Relaxed surfaces of Al3Ag7 (Pmmn)

Miller indices refer to the conventional cell with roughly a = 14.3 Å, b = 4.6 Å, c = 5.0 Å. A slab's termination, or an adsorbate's site, needn't be the most stable one. Unless it was free, the lattice is the bulk crystal's, which may come from another functional.

A (010) slab (56 Ag and 24 Al atoms), relaxed in r2SCAN with the first 40 atoms held:
80
Lattice="9.9581 0 0 0 14.3606 0 0 0 21.3325" pbc="T T F"
Al 2.07 0.695 5.882
Al 7.049 0.695 5.882
Ag 4.627 2.12 5.896
Ag 9.606 2.12 5.896
Ag 2.106 3.59 5.875
Ag 7.085 3.59 5.875
Ag 4.627 5.061 5.896
Ag 9.606 5.061 5.896
Al 2.07 6.485 5.882
Al 7.049 6.485 5.882
Ag 4.505 7.91 5.872
Ag 9.484 7.91 5.872
Ag 2.042 9.324 5.9
Ag 7.021 9.324 5.9
Ag 2.042 12.217 5.9
Ag 7.021 12.217 5.9
Ag 4.505 13.631 5.872
Ag 9.484 13.631 5.872
Al 4.546 10.77 5.96
Al 9.525 10.77 5.96
Ag 2.938 2.095 8.23
Ag 7.917 2.095 8.23
Al 0.395 3.59 8.193
Al 5.374 3.59 8.193
Ag 2.938 5.085 8.23
Ag 7.917 5.085 8.23
Al 2.941 7.921 8.217
Al 7.92 7.921 8.217
Al 2.941 13.62 8.217
Al 7.92 13.62 8.217
Ag 0.531 0.656 8.259
Ag 5.51 0.656 8.259
Ag 0.531 6.524 8.259
Ag 5.51 6.524 8.259
Ag 0.375 9.359 8.289
Ag 5.355 9.359 8.289
Ag 2.905 10.77 8.302
Ag 7.884 10.77 8.302
Ag 0.375 12.182 8.289
Ag 5.355 12.182 8.289
Ag 4.607 2.179 10.54
Ag 9.586 2.18 10.54
Ag 2.076 3.59 10.533
Ag 7.055 3.591 10.532
Ag 4.606 5.002 10.54
Ag 9.586 5.003 10.54
Al 2.03 0.73 10.611
Al 7.009 0.73 10.611
Al 2.029 6.451 10.612
Al 7.009 6.451 10.612
Ag 4.445 7.835 10.569
Ag 9.425 7.836 10.568
Ag 2.042 9.279 10.601
Ag 7.021 9.278 10.601
Al 4.59 10.77 10.641
Al 9.569 10.771 10.64
Ag 2.042 12.264 10.601
Ag 7.021 12.263 10.601
Ag 4.446 13.706 10.568
Ag 9.424 13.706 10.568
Ag 0.491 0.727 12.943
Ag 5.47 0.727 12.944
Ag 2.951 2.143 12.931
Ag 7.93 2.144 12.93
Al 0.445 3.591 12.869
Al 5.424 3.591 12.87
Ag 2.951 5.038 12.93
Ag 7.931 5.038 12.931
Ag 0.491 6.455 12.947
Ag 5.47 6.454 12.944
Al 2.936 7.871 12.946
Al 7.915 7.871 12.945
Ag 0.365 9.302 12.931
Ag 5.345 9.301 12.932
Ag 2.888 10.773 12.943
Ag 7.866 10.771 12.943
Ag 0.365 12.241 12.931
Ag 5.345 12.241 12.931
Al 2.937 13.672 12.946
Al 7.916 13.672 12.946
